Relaxed point defects in InAsS3 (Cmc21)

Each is one defect in a periodic cell, named by the atoms that it adds and removes. Nearby atoms may have rearranged, and its site needn't be the most stable one. Unless it was free, the lattice is the bulk crystal's, which may come from another functional.

One S vacancy (As12In12S35), relaxed in HSE06+D3(BJ):
59
Lattice="10.9515 0 0 -16.4273 9.0972 -6.2373 16.4273 9.0972 6.2373" pbc="T T T"
S -10.952 7.529 -4.326
S -7.266 7.619 -4.295
S -3.686 7.619 -4.295
S -9.218 10.419 -4.1
S -1.734 10.419 -4.1
In -5.476 6.124 -3.189
In -1.889 6.196 -3.172
In 1.889 6.196 -3.172
As 0 11.546 -3.192
As -6.823 11.65 -3.012
As -4.128 11.65 -3.012
S 0 4.651 -2.3
S -3.652 4.56 -2.188
S 3.652 4.56 -2.188
S -1.915 13.698 -2.24
S 1.915 13.698 -2.24
S -5.476 13.365 -2.142
S 0 10.573 -1.097
S 3.728 10.608 -1.056
S 7.223 10.608 -1.056
S -1.811 1.558 -1.034
S 1.811 1.558 -1.034
S 5.476 7.64 -1.036
S -1.827 7.706 -1.018
S 1.827 7.706 -1.018
In 0 3.186 -0.252
As 0 6.508 -0.068
In 1.832 12.054 -0.102
In 9.119 12.054 -0.102
As 1.808 15.543 -0.065
As 5.476 15.541 -0.055
As 9.144 15.543 -0.065
As 3.665 6.442 -0.043
As 7.286 6.442 -0.043
In 3.656 2.867 0.165
In 7.295 2.867 0.165
In 5.476 11.949 0.262
S 10.952 13.654 0.847
S 9.143 4.55 0.94
S 12.76 4.55 0.94
S 5.476 4.578 0.874
S 3.632 13.617 0.933
S 7.319 13.617 0.933
S 7.231 7.609 1.932
S 14.672 7.609 1.932
S 10.952 7.574 2.004
S 9.109 10.536 2.137
S 12.794 10.536 2.137
S 16.427 10.472 2.308
In 9.048 6.238 3.024
In 12.855 6.238 3.024
In 16.427 6.028 3.089
As 10.952 11.764 3.125
As 14.531 11.744 3.153
As 18.324 11.744 3.153
S 21.903 10.648 5.089
S 16.427 7.653 5.199
S 20.094 7.675 5.207
S 23.712 7.675 5.207
